Relaxed structures from a DFT study of an adlayer of EtCp on Ru(10-11)

They can include metastable forms and reference structures, such as a clean host or a free molecule. Learned potentials proposed many of the starting structures, and made any amorphous part.

A slab (C35H45Ru96), relaxed in rev-vdW-DF2 with the first 48 atoms held:
176
Lattice="12.7002 0 0 -2.2867 12.4927 0 0 0 27.5" pbc="T T F"
Ru -0.196 1.928 6
Ru 6.154 1.928 6
Ru 1.54 4.01 6
Ru 7.89 4.01 6
Ru 3.275 6.092 6
Ru 9.625 6.092 6
Ru -1.339 8.174 6
Ru 5.011 8.174 6
Ru 0.396 10.256 6
Ru 6.746 10.256 6
Ru 2.132 12.338 6
Ru 8.482 12.338 6
Ru 2.401 1.528 6.343
Ru 8.751 1.528 6.343
Ru 4.136 3.61 6.343
Ru 10.486 3.61 6.343
Ru -0.478 5.692 6.343
Ru 5.872 5.692 6.343
Ru 1.257 7.774 6.343
Ru 7.607 7.774 6.343
Ru 2.993 9.856 6.343
Ru 9.343 9.856 6.343
Ru -1.622 11.938 6.343
Ru 4.728 11.938 6.343
Ru 4.419 1.61 8.058
Ru 10.769 1.61 8.058
Ru -0.196 3.692 8.058
Ru 6.154 3.692 8.058
Ru 1.54 5.774 8.058
Ru 7.89 5.774 8.058
Ru 3.275 7.856 8.058
Ru 9.625 7.856 8.058
Ru -1.339 9.939 8.058
Ru 5.011 9.939 8.058
Ru 0.396 12.021 8.058
Ru 6.746 12.021 8.058
Ru 0.665 1.21 8.401
Ru 7.015 1.21 8.401
Ru 2.401 3.292 8.401
Ru 8.751 3.292 8.401
Ru 4.136 5.374 8.401
Ru 10.486 5.374 8.401
Ru -0.478 7.456 8.401
Ru 5.872 7.456 8.401
Ru 1.257 9.539 8.401
Ru 7.607 9.539 8.401
Ru 2.993 11.621 8.401
Ru 9.343 11.621 8.401
Ru 2.659 1.315 10.136
Ru 9.007 1.312 10.116
Ru 10.757 3.384 10.117
Ru -0.204 5.461 10.124
Ru 1.532 7.54 10.137
Ru 4.997 11.727 10.118
Ru 4.408 3.383 10.154
Ru 6.144 5.486 10.168
Ru 7.881 7.542 10.167
Ru 3.264 9.62 10.159
Ru 9.618 9.634 10.156
Ru -1.357 11.717 10.157
Ru 5.265 0.9 10.46
Ru 11.609 0.898 10.485
Ru 0.635 2.973 10.491
Ru 6.99 3.013 10.494
Ru 2.398 5.046 10.476
Ru 8.734 5.06 10.473
Ru 4.128 7.152 10.525
Ru 10.506 7.161 10.467
Ru -0.471 9.222 10.505
Ru 5.876 9.206 10.494
Ru 1.242 11.308 10.463
Ru 7.619 11.29 10.502
Ru 10.788 5.106 12.117
Ru -0.173 7.162 12.135
Ru 3.323 11.395 12.129
Ru 0.996 0.935 12.233
Ru 7.329 0.969 12.157
Ru 2.713 3.025 12.154
Ru 9.039 3.039 12.156
Ru 4.428 5.102 12.162
Ru 6.202 7.212 12.249
Ru 1.58 9.24 12.19
Ru 7.921 9.307 12.19
Ru 9.672 11.371 12.191
Ru 3.559 0.607 12.416
Ru 11.593 2.678 12.447
Ru 10.543 8.865 12.409
Ru -0.454 10.953 12.431
Ru 5.888 11.026 12.37
Ru 9.892 0.57 12.454
Ru 5.26 2.628 12.526
Ru 0.646 4.678 12.504
Ru 7.029 4.706 12.501
Ru 2.442 6.756 12.524
Ru 8.842 6.783 12.504
Ru 4.154 8.923 12.518
C 1.196 10.542 14.022
C 2.155 11.673 14.002
C 7.984 2.049 14.086
C 11.184 1.339 14.241
C -0.057 1.619 14.157
C 6.539 1.74 14.2
C 8.104 3.523 14.224
C 2.007 4.224 14.196
C 3.094 5.254 14.153
C 6.853 8.676 14.204
C 3.488 11.086 14.231
C 8.763 12.357 14.248
C 0.692 0.367 14.34
C 8.232 9.108 14.297
C 1.935 9.331 14.308
C 10.11 11.76 14.27
H 4.144 5.002 14.389
C 6.78 7.228 14.352
H 4.181 0.154 14.476
C 6.77 4.062 14.528
C 9.061 7.906 14.518
H 6.026 9.334 14.453
C 3.383 9.632 14.498
H 0.183 10.627 14.481
C 5.805 2.948 14.589
H 2.238 3.213 14.562
C 0.752 4.92 14.585
C 1.109 6.339 14.579
C 2.534 6.51 14.604
C 8.181 6.776 14.569
H 6.225 0.812 14.664
H 8.667 1.422 14.667
H 0.358 2.475 14.673
H 9.004 3.968 14.657
H 11.092 8.668 14.713
H 4.296 11.624 14.734
H 8.481 10.046 14.785
H 7.944 11.878 14.794
H 10.572 1.926 14.936
H 5.942 6.768 14.886
H 0.392 7.079 14.939
H 1.445 8.56 14.888
H 10.293 10.857 14.861
H 8.448 5.874 15.119
H 3.086 7.279 15.123
H 6.644 4.903 15.214
H 10.858 6.986 15.184
C 10.385 7.976 15.236
H 2.291 1.305 15.422
H 11.888 3.612 15.412
C 1.647 0.418 15.525
H 4.124 2.033 15.568
C -0.275 4.54 15.636
H 11.647 5.321 15.626
H 0.033 12.044 15.571
C 4.851 2.837 15.762
H 4.451 8.2 15.825
C 4.056 9.229 15.822
H 4.265 3.761 15.888
H 4.941 9.872 15.961
C 10.24 8.427 16.696
H 9.793 9.43 16.768
C 0.882 0.491 16.856
H 0.203 1.357 16.886
H 6.141 1.59 17.018
C 0.354 4.462 17.035
H 2.288 8.726 17.022
C 3.133 9.43 17.033
H 2.718 10.451 17.042
H -2.011 12.079 17.016
C 5.595 2.545 17.075
H 1.125 3.676 17.077
H -1.479 8.457 17.197
H 6.327 3.335 17.3
H 0.837 5.414 17.304
H 9.591 7.731 17.25
H 1.584 0.579 17.7
H -0.405 4.235 17.8
H 4.891 2.484 17.92
H 3.685 9.278 17.973

A slab (C35H45Ru96), relaxed in rev-vdW-DF2 with the first 48 atoms held:
176
Lattice="12.7002 0 0 -2.2867 12.4927 0 0 0 27.5" pbc="T T F"
Ru -0.196 1.928 6
Ru 6.154 1.928 6
Ru 1.54 4.01 6
Ru 7.89 4.01 6
Ru 3.275 6.092 6
Ru 9.625 6.092 6
Ru -1.339 8.174 6
Ru 5.011 8.174 6
Ru 0.396 10.256 6
Ru 6.746 10.256 6
Ru 2.132 12.338 6
Ru 8.482 12.338 6
Ru 2.401 1.528 6.343
Ru 8.751 1.528 6.343
Ru 4.136 3.61 6.343
Ru 10.486 3.61 6.343
Ru -0.478 5.692 6.343
Ru 5.872 5.692 6.343
Ru 1.257 7.774 6.343
Ru 7.607 7.774 6.343
Ru 2.993 9.856 6.343
Ru 9.343 9.856 6.343
Ru -1.622 11.938 6.343
Ru 4.728 11.938 6.343
Ru 4.419 1.61 8.058
Ru 10.769 1.61 8.058
Ru -0.196 3.692 8.058
Ru 6.154 3.692 8.058
Ru 1.54 5.774 8.058
Ru 7.89 5.774 8.058
Ru 3.275 7.856 8.058
Ru 9.625 7.856 8.058
Ru -1.339 9.939 8.058
Ru 5.011 9.939 8.058
Ru 0.396 12.021 8.058
Ru 6.746 12.021 8.058
Ru 0.665 1.21 8.401
Ru 7.015 1.21 8.401
Ru 2.401 3.292 8.401
Ru 8.751 3.292 8.401
Ru 4.136 5.374 8.401
Ru 10.486 5.374 8.401
Ru -0.478 7.456 8.401
Ru 5.872 7.456 8.401
Ru 1.257 9.539 8.401
Ru 7.607 9.539 8.401
Ru 2.993 11.621 8.401
Ru 9.343 11.621 8.401
Ru 2.657 1.314 10.14
Ru 9.014 1.301 10.137
Ru 10.771 3.393 10.099
Ru -0.207 5.466 10.119
Ru 6.12 5.482 10.122
Ru 1.533 7.53 10.136
Ru 9.62 9.636 10.141
Ru -1.355 11.726 10.143
Ru 5 11.712 10.135
Ru 4.402 3.385 10.156
Ru 7.876 7.546 10.167
Ru 3.283 9.626 10.176
Ru 5.268 0.878 10.483
Ru 11.608 0.904 10.495
Ru 0.639 2.978 10.508
Ru 6.993 3.003 10.502
Ru 2.388 5.051 10.48
Ru 8.718 5.052 10.472
Ru 4.116 7.159 10.518
Ru 10.476 7.154 10.465
Ru -0.481 9.229 10.477
Ru 5.869 9.241 10.462
Ru 1.258 11.314 10.478
Ru 7.61 11.304 10.497
Ru 9.037 3.066 12.142
Ru 4.433 5.108 12.143
Ru 10.791 5.117 12.12
Ru -0.185 7.17 12.111
Ru 1.542 9.224 12.121
Ru 0.993 0.95 12.228
Ru 7.347 0.951 12.181
Ru 2.74 3.011 12.163
Ru 6.197 7.184 12.193
Ru 7.959 9.28 12.17
Ru 9.682 11.354 12.206
Ru 3.35 11.367 12.252
Ru 3.573 0.586 12.416
Ru 11.588 2.682 12.446
Ru 10.547 8.864 12.402
Ru -0.468 10.951 12.428
Ru 5.905 10.982 12.419
Ru 9.902 0.571 12.476
Ru 5.3 2.654 12.525
Ru 0.641 4.718 12.513
Ru 7.057 4.715 12.476
Ru 2.414 6.76 12.535
Ru 8.83 6.792 12.485
Ru 4.143 8.875 12.566
C 1.026 10.561 14.013
C 2.129 4.179 14.063
C 3.1 5.31 14.065
C 5.966 8.269 14.133
C 6.894 9.426 14.098
C 2.1 11.588 14.077
C 11.121 1.181 14.247
C -0.159 1.618 14.167
C 7.976 1.645 14.178
C 6.501 1.688 14.239
C 8.454 3.039 14.238
H 4.185 5.12 14.243
C 1.643 9.267 14.217
C 8.858 12.195 14.24
C 0.722 0.451 14.342
H 2.484 3.149 14.305
C 6.771 7.062 14.301
C 8.245 8.902 14.284
C 10.253 11.746 14.275
C 7.281 3.905 14.445
C 8.205 7.423 14.446
C 3.086 9.448 14.407
C 3.367 10.904 14.416
H 4.164 0.08 14.54
C 6.073 3.057 14.547
H 6.597 10.396 14.539
H 0.046 10.711 14.522
H 5.939 0.873 14.672
H 8.508 0.859 14.725
H 0.147 2.498 14.724
C 0.908 4.693 14.7
H 5.048 8.308 14.721
H 1.085 8.473 14.691
H 9.382 3.299 14.76
H 6.337 6.22 14.837
C 2.462 6.423 14.757
H 9.032 9.474 14.783
H 8.1 11.622 14.775
H 10.513 10.856 14.86
H 10.476 1.69 14.969
H 7.396 4.739 15.141
C 1.148 6.023 15.137
H 0.109 4.117 15.162
H 3.012 7.218 15.249
H 3.532 8.909 15.255
H 2.348 1.453 15.354
H 9.232 5.746 15.375
H -0.382 7.507 15.374
H 4.899 12.175 15.404
C 1.696 0.577 15.507
C 9.07 6.824 15.543
H 10.069 7.285 15.469
H 4.267 2.577 15.626
C 4.276 11.294 15.579
H 0.074 12.199 15.581
C 5.144 3.239 15.733
H 4.975 10.46 15.748
H 4.754 4.268 15.784
C 0.166 6.766 15.991
H -0.607 6.052 16.32
C 0.959 0.716 16.849
H 2.77 12.35 16.774
H 0.335 1.622 16.878
C 8.49 7.06 16.946
H 1.513 8.232 16.907
C 3.451 11.49 16.861
H -1.984 12.343 17.031
H 6.275 1.916 17.066
C 5.864 2.936 17.058
H 7.518 6.556 17.067
H 8.332 8.134 17.131
H 2.837 10.6 17.073
H 6.701 3.633 17.218
C 0.787 7.462 17.206
H 1.679 0.774 17.68
H 9.167 6.676 17.725
H 4.108 11.665 17.728
H 1.31 6.738 17.849
H 0.008 7.955 17.808
H 5.173 3.033 17.909

A slab (C35H45Ru96), relaxed in rev-vdW-DF2 with the first 48 atoms held:
176
Lattice="12.7002 0 0 -2.2867 12.4927 0 0 0 27.5" pbc="T T F"
Ru -0.196 1.928 6
Ru 6.154 1.928 6
Ru 1.54 4.01 6
Ru 7.89 4.01 6
Ru 3.275 6.092 6
Ru 9.625 6.092 6
Ru -1.339 8.174 6
Ru 5.011 8.174 6
Ru 0.396 10.256 6
Ru 6.746 10.256 6
Ru 2.132 12.338 6
Ru 8.482 12.338 6
Ru 2.401 1.528 6.343
Ru 8.751 1.528 6.343
Ru 4.136 3.61 6.343
Ru 10.486 3.61 6.343
Ru -0.478 5.692 6.343
Ru 5.872 5.692 6.343
Ru 1.257 7.774 6.343
Ru 7.607 7.774 6.343
Ru 2.993 9.856 6.343
Ru 9.343 9.856 6.343
Ru -1.622 11.938 6.343
Ru 4.728 11.938 6.343
Ru 4.419 1.61 8.058
Ru 10.769 1.61 8.058
Ru -0.196 3.692 8.058
Ru 6.154 3.692 8.058
Ru 1.54 5.774 8.058
Ru 7.89 5.774 8.058
Ru 3.275 7.856 8.058
Ru 9.625 7.856 8.058
Ru -1.339 9.939 8.058
Ru 5.011 9.939 8.058
Ru 0.396 12.021 8.058
Ru 6.746 12.021 8.058
Ru 0.665 1.21 8.401
Ru 7.015 1.21 8.401
Ru 2.401 3.292 8.401
Ru 8.751 3.292 8.401
Ru 4.136 5.374 8.401
Ru 10.486 5.374 8.401
Ru -0.478 7.456 8.401
Ru 5.872 7.456 8.401
Ru 1.257 9.539 8.401
Ru 7.607 9.539 8.401
Ru 2.993 11.621 8.401
Ru 9.343 11.621 8.401
Ru 2.662 1.317 10.132
Ru 9.014 1.303 10.143
Ru 10.771 3.39 10.1
Ru -0.209 5.47 10.121
Ru 6.115 5.479 10.106
Ru 1.535 7.539 10.14
Ru 9.623 9.632 10.142
Ru -1.352 11.72 10.145
Ru 5.007 11.715 10.132
Ru 4.406 3.384 10.152
Ru 7.878 7.551 10.159
Ru 3.28 9.608 10.184
Ru 5.275 0.896 10.466
Ru 11.608 0.904 10.493
Ru 0.639 2.971 10.491
Ru 6.995 3.006 10.513
Ru 2.394 5.046 10.47
Ru 8.718 5.053 10.48
Ru 10.491 7.148 10.48
Ru 4.112 7.154 10.507
Ru -0.464 9.218 10.501
Ru 5.866 9.244 10.47
Ru 1.253 11.296 10.472
Ru 7.613 11.304 10.496
Ru 2.726 3.027 12.146
Ru 9.038 3.065 12.148
Ru 4.431 5.104 12.134
Ru 10.78 5.111 12.122
Ru 3.342 11.375 12.145
Ru 1.007 0.943 12.226
Ru 7.353 0.949 12.19
Ru -0.179 7.172 12.162
Ru 6.203 7.17 12.164
Ru 1.587 9.239 12.203
Ru 7.958 9.279 12.172
Ru 9.688 11.348 12.204
Ru 3.574 0.615 12.41
Ru 11.594 2.669 12.437
Ru 10.546 8.867 12.403
Ru -0.458 10.954 12.424
Ru 5.912 10.985 12.418
Ru 9.908 0.564 12.478
Ru 5.29 2.657 12.536
Ru 0.637 4.675 12.488
Ru 7.036 4.716 12.497
Ru 2.433 6.747 12.51
Ru 8.827 6.796 12.491
Ru 4.175 8.898 12.628
C 1.113 10.593 14.018
C 2.079 11.718 13.982
C -0.101 1.578 14.143
C 5.951 8.21 14.076
C 6.834 9.405 14.087
C 11.171 1.159 14.232
C 7.973 1.54 14.213
C 8.541 2.909 14.241
C 2.972 5.301 14.21
C 3.407 11.144 14.243
C 8.892 12.171 14.229
C 0.764 0.402 14.336
C 6.504 1.683 14.263
C 1.891 4.271 14.251
C 6.791 7.028 14.278
C 8.198 8.924 14.291
C 1.847 9.388 14.332
C 10.281 11.706 14.27
H 4.098 0.212 14.439
C 7.424 3.851 14.417
C 6.164 3.085 14.53
H 4.01 5.058 14.463
C 0.961 6.395 14.504
C 8.205 7.446 14.456
H 0.111 10.687 14.492
H 2.111 3.262 14.618
C 0.624 4.97 14.563
C 2.395 6.569 14.586
H 4.982 8.194 14.586
C 3.275 9.708 14.572
H 6.488 10.354 14.553
H 5.902 0.92 14.742
H 0.226 2.467 14.673
H 4.202 11.698 14.746
H 8.435 0.723 14.783
H 9.463 3.125 14.791
H 6.377 6.17 14.807
H 0.228 7.137 14.838
H 8.958 9.52 14.803
H 8.121 11.61 14.759
H 1.345 8.625 14.916
H 10.531 10.812 14.853
H 10.543 1.658 14.977
H 7.584 4.692 15.098
H 2.916 7.343 15.129
H 11.735 3.656 15.312
H 2.366 1.411 15.379
H 11.412 5.371 15.362
H 9.23 5.804 15.439
C 1.719 0.528 15.517
H 4.242 2.95 15.534
C -0.493 4.624 15.524
H 10.056 7.354 15.518
C 9.058 6.883 15.58
H 0.106 12.157 15.598
C 5.246 3.374 15.703
H 5.118 4.463 15.817
C 3.832 9.42 15.98
H 4.86 9.817 16.049
H 3.915 8.345 16.215
C 0.954 0.648 16.845
H 0.292 1.527 16.855
H 2.885 11.165 16.903
H 5.901 1.728 16.995
C 5.823 2.826 17.019
C -0.024 4.668 16.986
C 8.447 7.137 16.967
H -1.956 12.251 17.022
H 7.477 6.628 17.073
H 8.278 8.213 17.132
H 1.951 9.663 17.075
C 2.97 10.08 17.066
H 6.832 3.229 17.202
H 0.767 3.924 17.17
H 0.387 5.658 17.238
H 1.656 0.741 17.688
H 11.844 4.459 17.675
H 9.11 6.769 17.765
H 5.183 3.103 17.87
H 3.409 9.919 18.062

A slab (C42H54Ru96), relaxed in rev-vdW-DF2 with the first 48 atoms held:
192
Lattice="12.7002 0 0 -2.2867 12.4927 0 0 0 27.5" pbc="T T F"
Ru -0.196 1.928 6
Ru 6.154 1.928 6
Ru 1.54 4.01 6
Ru 7.89 4.01 6
Ru 3.275 6.092 6
Ru 9.625 6.092 6
Ru -1.339 8.174 6
Ru 5.011 8.174 6
Ru 0.396 10.256 6
Ru 6.746 10.256 6
Ru 2.132 12.338 6
Ru 8.482 12.338 6
Ru 2.401 1.528 6.343
Ru 8.751 1.528 6.343
Ru 4.136 3.61 6.343
Ru 10.486 3.61 6.343
Ru -0.478 5.692 6.343
Ru 5.872 5.692 6.343
Ru 1.257 7.774 6.343
Ru 7.607 7.774 6.343
Ru 2.993 9.856 6.343
Ru 9.343 9.856 6.343
Ru -1.622 11.938 6.343
Ru 4.728 11.938 6.343
Ru 4.419 1.61 8.058
Ru 10.769 1.61 8.058
Ru -0.196 3.692 8.058
Ru 6.154 3.692 8.058
Ru 1.54 5.774 8.058
Ru 7.89 5.774 8.058
Ru 3.275 7.856 8.058
Ru 9.625 7.856 8.058
Ru -1.339 9.939 8.058
Ru 5.011 9.939 8.058
Ru 0.396 12.021 8.058
Ru 6.746 12.021 8.058
Ru 0.665 1.21 8.401
Ru 7.015 1.21 8.401
Ru 2.401 3.292 8.401
Ru 8.751 3.292 8.401
Ru 4.136 5.374 8.401
Ru 10.486 5.374 8.401
Ru -0.478 7.456 8.401
Ru 5.872 7.456 8.401
Ru 1.257 9.539 8.401
Ru 7.607 9.539 8.401
Ru 2.993 11.621 8.401
Ru 9.343 11.621 8.401
Ru 2.659 1.313 10.13
Ru 9.014 1.298 10.139
Ru 4.4 3.379 10.138
Ru 10.765 3.402 10.117
Ru -0.219 5.458 10.137
Ru 6.143 5.481 10.09
Ru 1.542 7.546 10.13
Ru 9.619 9.618 10.145
Ru -1.366 11.727 10.138
Ru 5.007 11.716 10.119
Ru 7.888 7.551 10.175
Ru 3.273 9.615 10.159
Ru 5.277 0.897 10.458
Ru 11.607 0.92 10.495
Ru 0.651 2.97 10.513
Ru 7 3 10.502
Ru 2.371 5.064 10.485
Ru 8.75 5.071 10.506
Ru 4.12 7.143 10.47
Ru 10.477 7.156 10.476
Ru -0.475 9.23 10.482
Ru 5.872 9.246 10.466
Ru 1.243 11.303 10.468
Ru 7.616 11.293 10.498
Ru 2.734 3.007 12.149
Ru 9.035 3.047 12.14
Ru 4.47 5.102 12.081
Ru -0.092 7.145 12.138
Ru 6.203 7.151 12.143
Ru 3.328 11.382 12.124
Ru 0.998 0.927 12.229
Ru 7.355 0.949 12.182
Ru 10.832 5.089 12.217
Ru 1.579 9.232 12.186
Ru 7.959 9.257 12.219
Ru 9.691 11.323 12.206
Ru 3.574 0.579 12.415
Ru 11.605 2.623 12.445
Ru -0.461 10.969 12.399
Ru 5.905 10.99 12.41
Ru 9.919 0.555 12.463
Ru 5.317 2.635 12.517
Ru 7.062 4.708 12.463
Ru 2.483 6.788 12.482
Ru 10.568 8.865 12.454
Ru 0.711 4.683 12.565
Ru 4.123 8.913 12.562
Ru 8.783 6.812 12.712
H 4.411 4.991 13.815
C 3.232 5.348 13.907
C 5.694 8.303 13.928
H 2.842 3.111 13.973
C 6.594 9.476 14.005
C 1.083 10.475 14.018
C 2.001 11.646 13.967
C 2.341 4.165 14.137
C -0.824 7.735 14.132
C 11.139 1.148 14.248
C 7.914 1.539 14.209
C -0.131 1.559 14.167
C 8.445 2.921 14.219
C 10.191 6.055 14.214
C -0.156 6.425 14.204
C 10.43 7.533 14.239
C 3.357 11.139 14.22
C 8.849 12.162 14.237
C 0.726 0.375 14.345
C 6.449 1.651 14.275
C 11.505 5.371 14.32
C 6.426 7.103 14.272
H 4.655 8.343 14.347
C 1.884 9.292 14.318
C 10.233 11.686 14.277
H 3.99 0.125 14.444
C 7.304 3.842 14.395
C 7.896 8.962 14.366
H 6.231 10.448 14.447
C 6.073 3.035 14.536
H 0.079 10.559 14.488
H -0.387 8.59 14.641
C 3.269 9.718 14.584
H 5.847 0.878 14.736
H 0.202 2.46 14.675
C 7.781 7.5 14.666
H 4.122 11.723 14.731
H 8.409 0.738 14.774
H 9.355 3.147 14.775
H 5.936 6.262 14.769
H 0.773 6.356 14.775
H 8.066 11.604 14.752
H 9.434 5.604 14.854
H 1.498 8.428 14.859
H 8.625 9.573 14.901
H 10.475 10.784 14.854
H 10.499 1.653 14.976
H 9.952 8.141 15
H 7.438 4.707 15.053
C 3.163 6.139 15.106
H 3.761 7.019 15.288
H 2.354 1.353 15.373
H 10.813 3.646 15.435
C 1.691 0.484 15.518
H -0.161 3.944 15.543
C 1.982 4.237 15.54
C 11.57 4.436 15.515
H 4.245 2.662 15.616
H 0.055 12.095 15.597
C 5.152 3.281 15.71
H 4.814 4.329 15.739
C 3.812 9.486 16.003
H 1.518 3.44 16.12
C 2.414 5.445 16.088
C 8.103 7.09 16.111
H 4.845 9.866 16.072
H 7.921 6.011 16.252
H 3.856 8.424 16.279
H 9.154 7.262 16.382
C 11.383 5.175 16.849
C 0.939 0.625 16.852
H 0.295 1.519 16.865
H -0.655 6.052 16.914
H 6.154 7.684 16.917
H 2.897 11.285 16.87
C 5.85 2.948 17.039
H 10.349 5.521 16.984
H 1.909 9.815 17.034
C 2.941 10.199 17.049
H -1.995 12.245 17.035
H 6.188 1.9 17.058
C 7.223 7.854 17.112
H 7.404 8.939 17.057
H 6.734 3.587 17.196
C 2.2 5.91 17.501
H 1.671 6.881 17.496
H 1.648 0.702 17.69
H 11.623 4.507 17.691
H 4.185 6.782 17.815
H 5.168 3.099 17.889
H 1.536 5.2 18.019
H 7.436 7.526 18.14
H 3.347 10.039 18.059
C 3.506 6.06 18.293
H 4.039 5.1 18.355
H 3.309 6.412 19.316

A slab (C42H54Ru96), relaxed in rev-vdW-DF2 with the first 48 atoms held:
192
Lattice="12.7002 0 0 -2.2867 12.4927 0 0 0 27.5" pbc="T T F"
Ru -0.196 1.928 6
Ru 6.154 1.928 6
Ru 1.54 4.01 6
Ru 7.89 4.01 6
Ru 3.275 6.092 6
Ru 9.625 6.092 6
Ru -1.339 8.174 6
Ru 5.011 8.174 6
Ru 0.396 10.256 6
Ru 6.746 10.256 6
Ru 2.132 12.338 6
Ru 8.482 12.338 6
Ru 2.401 1.528 6.343
Ru 8.751 1.528 6.343
Ru 4.136 3.61 6.343
Ru 10.486 3.61 6.343
Ru -0.478 5.692 6.343
Ru 5.872 5.692 6.343
Ru 1.257 7.774 6.343
Ru 7.607 7.774 6.343
Ru 2.993 9.856 6.343
Ru 9.343 9.856 6.343
Ru -1.622 11.938 6.343
Ru 4.728 11.938 6.343
Ru 4.419 1.61 8.058
Ru 10.769 1.61 8.058
Ru -0.196 3.692 8.058
Ru 6.154 3.692 8.058
Ru 1.54 5.774 8.058
Ru 7.89 5.774 8.058
Ru 3.275 7.856 8.058
Ru 9.625 7.856 8.058
Ru -1.339 9.939 8.058
Ru 5.011 9.939 8.058
Ru 0.396 12.021 8.058
Ru 6.746 12.021 8.058
Ru 0.665 1.21 8.401
Ru 7.015 1.21 8.401
Ru 2.401 3.292 8.401
Ru 8.751 3.292 8.401
Ru 4.136 5.374 8.401
Ru 10.486 5.374 8.401
Ru -0.478 7.456 8.401
Ru 5.872 7.456 8.401
Ru 1.257 9.539 8.401
Ru 7.607 9.539 8.401
Ru 2.993 11.621 8.401
Ru 9.343 11.621 8.401
Ru 2.667 1.287 10.148
Ru 9.019 1.283 10.133
Ru 10.763 3.394 10.134
Ru -0.208 5.45 10.148
Ru 6.154 5.449 10.126
Ru 7.882 7.551 10.139
Ru 3.265 9.629 10.125
Ru 9.607 9.631 10.136
Ru -1.368 11.74 10.12
Ru 5.008 11.706 10.135
Ru 4.425 3.38 10.151
Ru 1.535 7.555 10.156
Ru 5.241 0.906 10.48
Ru 11.603 0.913 10.481
Ru 0.676 2.97 10.475
Ru 7.003 2.97 10.482
Ru 2.376 5.079 10.485
Ru 8.745 5.077 10.462
Ru 4.131 7.142 10.468
Ru 10.481 7.155 10.52
Ru -0.502 9.238 10.499
Ru 5.848 9.238 10.463
Ru 1.241 11.291 10.482
Ru 7.602 11.291 10.488
Ru 7.358 0.907 12.14
Ru 2.722 3.028 12.145
Ru 9.053 3.03 12.107
Ru 4.466 5.086 12.144
Ru 6.18 7.159 12.094
Ru 7.959 9.261 12.138
Ru 3.327 11.336 12.146
Ru 9.648 11.38 12.142
Ru 0.963 0.953 12.18
Ru 10.831 5.098 12.18
Ru -0.184 7.235 12.173
Ru 1.542 9.276 12.176
Ru 3.562 0.516 12.521
Ru 9.908 0.569 12.533
Ru 5.323 2.582 12.502
Ru 11.63 2.673 12.47
Ru 0.721 4.714 12.544
Ru 7.036 4.672 12.527
Ru 2.438 6.805 12.481
Ru 8.773 6.773 12.504
Ru 4.143 8.882 12.513
Ru 5.954 10.94 12.505
Ru -0.49 10.964 12.482
Ru 10.5 8.871 12.613
C 5.652 8.398 13.923
C 8.579 4.168 14.038
H 6.05 7.313 13.982
H 7.787 9.109 14.04
C 6.685 9.461 14.039
C 4.108 12.391 14.037
C 12.627 0.242 14.08
C 3.695 4.434 14.07
C 9.453 5.378 14.069
C 6.489 1.364 14.183
C -0.078 1.7 14.229
H 9.023 3.16 14.209
C 2.322 3.889 14.179
C 3.595 5.878 14.207
C -0.104 7.87 14.233
C 0.921 8.956 14.232
C 2.685 12.029 14.203
C 8.918 12.291 14.217
H 10.525 5.286 14.37
C -1.242 9.919 14.427
C 0.193 10.219 14.364
C 5.168 1.848 14.532
C 11.267 2.145 14.503
C 2.227 6.213 14.528
H 4.851 11.777 14.546
C 4.206 0.738 14.59
C 10.379 0.967 14.596
H 7.37 1.827 14.62
H 4.487 3.963 14.632
C 1.409 4.979 14.584
H 4.435 6.435 14.599
C -1.406 8.48 14.606
H 2.45 11.051 14.619
H 0.773 2.188 14.68
H 2.21 2.921 14.663
C 7.333 4.496 14.74
C 8.621 6.431 14.683
H 8.707 11.313 14.655
H -1.609 12.214 14.67
H 0.113 6.95 14.766
H 1.851 8.845 14.798
C 4.592 8.765 14.859
H 0.605 11.038 14.942
H -1.926 10.565 14.967
H 11.057 3.03 15.113
H 8.99 7.358 15.088
H 6.678 3.767 15.211
C 7.429 5.834 15.188
H 2.012 7.044 15.2
H 3.79 8.121 15.208
C 6.329 10.236 15.212
H 5.076 2.627 15.295
H 2.275 0.258 15.517
H 8.577 0.3 15.648
C 3.22 0.768 15.749
H 0.063 3.753 15.735
C 5.085 9.827 15.682
H 6.964 10.98 15.679
C 9.437 0.967 15.788
C 0.503 4.756 15.786
H -0.345 5.46 15.791
H 2.951 1.821 15.931
H 9.019 1.983 15.903
C 10.832 8.081 16.011
H 8.844 9.053 16.022
H 10.588 7.009 16.064
H 5.567 6.083 16.239
C 6.616 6.416 16.302
H 6.615 7.516 16.254
H -0.957 8.19 16.638
C 9.734 8.931 16.66
H 10.101 9.941 16.897
H 3.346 10.022 16.903
C 4.401 10.342 16.912
H 4.391 11.447 16.911
H 1.695 11.611 16.972
C 3.802 0.2 17.051
C 10.175 0.61 17.088
H 2.123 4.184 17.139
C 1.272 4.884 17.111
H 8.292 12.079 17.055
H 4.761 0.682 17.297
H 11.023 1.292 17.255
H 1.671 5.9 17.251
H 9.401 8.476 17.606
C 7.193 5.969 17.66
H 7.157 4.875 17.762
H 8.243 6.283 17.761
H 3.109 0.367 17.89
H 9.502 0.682 17.957
H 0.617 4.657 17.966
C 5.074 9.847 18.202
H 6.125 10.171 18.242
H 5.06 8.748 18.251
H 6.62 6.413 18.487
H 4.559 10.238 19.093
